Relaxed surfaces of SnHgAg2Te4 (P-42m)

Miller indices refer to the conventional cell with roughly a = 6.4 Å, c = 6.4 Å. A slab's termination, or an adsorbate's site, needn't be the most stable one. Unless it was free, the lattice is the bulk crystal's, which may come from another functional.

A (100) slab (8 Ag, 4 Hg, 4 Sn and 16 Te atoms), relaxed in r2SCAN+rVV10 with the first 12 atoms held:
32
Lattice="9.1146 0 0 0.0826 9.1142 0 0 0 27.2314" pbc="T T F"
Te 2.305 0.045 11.998
Te 2.294 4.512 11.998
Te 6.903 4.602 11.998
Te 6.892 9.069 11.998
Ag 2.299 2.279 13.616
Hg 6.857 2.279 13.616
Hg 2.341 6.836 13.616
Ag 6.898 6.836 13.616
Te 0.066 2.304 15.233
Te 4.532 2.253 15.233
Te 9.131 6.81 15.233
Te 4.665 6.861 15.233
Te 8.81 2.18 8.675
Ag 2.299 2.279 8.738
Te 4.903 2.377 8.675
Hg 2.341 6.836 8.654
Te 4.962 6.748 8.8
Te 8.834 6.923 8.8
Ag 4.535 0.103 10.27
Ag 0.064 4.454 10.27
Sn 9.075 0.1 10.451
Sn 4.638 4.457 10.451
Sn 0.074 0.079 16.821
Sn 4.525 4.478 16.821
Ag 4.889 0.004 16.907
Ag 8.825 4.553 16.907
Te 2.391 0.9 18.409
Te 2.207 3.657 18.409
Ag 6.898 6.836 18.411
Te 7.102 0.31 18.592
Te 6.611 4.247 18.592
Hg 6.857 2.279 21.709
